Relaxed crystal structures

BaSi4O9 (P-6c2), relaxed in r2SCAN:
{"group": "P-6c2", "cell": {"a": 6.511, "c": 9.376}, "sites": [["Ba", "2a", 0, 0, 0], ["Si", "2c", "1/3", "2/3", 0], ["Si", "6k", 0.4544, 0.0328, 0.25], ["O", "6k", 0.4024, 0.2567, 0.25], ["O", "12l", 0.1102, 0.4395, 0.107]]}

SrGe4O9 (P321), relaxed in r2SCAN:
{"group": "P321", "cell": {"a": 11.376, "c": 4.77}, "sites": [["Sr", "3e", 0.3273, 0, 0], ["Ge", "1a", 0, 0, 0], ["Ge", "2d", "1/3", "2/3", 0.1077], ["Ge", "3f", 0.8204, 0, 0.5], ["Ge", "6g", 0.1499, 0.659, 0.6008], ["O", "3f", 0.5111, 0, 0.5], ["O", "6g", 0.0608, 0.1545, 0.237], ["O", "6g", 0.1101, 0.785, 0.7057], ["O", "6g", 0.1799, 0.5776, 0.8787], ["O", "6g", 0.2499, 0.5106, 0.3287]]}

BaTi4O9 (Pmmn), relaxed in r2SCAN:
{"group": "Pmmn", "origin": 2, "cell": {"a": 3.786, "b": 14.571, "c": 6.323}, "sites": [["Ba", "2a", 0.25, 0.25, 0.2118], ["Ti", "4e", 0.25, 0.538, 0.695], ["Ti", "4e", 0.25, 0.6284, 0.248], ["O", "2b", 0.25, 0.75, 0.1604], ["O", "4e", 0.25, 0.0104, 0.3485], ["O", "4e", 0.25, 0.0994, 0.7593], ["O", "4e", 0.25, 0.5956, 0.938], ["O", "4e", 0.25, 0.6511, 0.5431]]}

SrGe4O9 (C2), relaxed in r2SCAN:
{"group": "C2", "cell": {"a": 7.298, "b": 11.421, "c": 4.662, "beta": 115.38}, "sites": [["Sr", "2a", 0, 0, 0], ["Ge", "2a", 0, 0.6808, 0], ["Ge", "2b", 0, 0.4996, 0.5], ["Ge", "4c", 0.2241, 0.2791, 0.3205], ["O", "2a", 0, 0.2295, 0], ["O", "4c", 0.1035, 0.8059, 0.8402], ["O", "4c", 0.1351, 0.5676, 0.8647], ["O", "4c", 0.1978, 0.4141, 0.4832], ["O", "4c", 0.2285, 0.6705, 0.3953]]}

CaBi4O9 (P2/c), relaxed in r2SCAN:
{"group": "P2/c", "cell": {"a": 8.248, "b": 5.712, "c": 11.406, "beta": 129.98}, "sites": [["Ca", "2e", 0, 0.2399, 0.25], ["Bi", "4g", 0.202, 0.2992, 0.0497], ["Bi", "4g", 0.3882, 0.2491, 0.8541], ["O", "2f", 0.5, 0.4274, 0.25], ["O", "4g", 0.1062, 0.4219, 0.6372], ["O", "4g", 0.1792, 0.0747, 0.1744], ["O", "4g", 0.2694, 0.047, 0.9523], ["O", "4g", 0.2896, 0.4846, 0.4449]]}
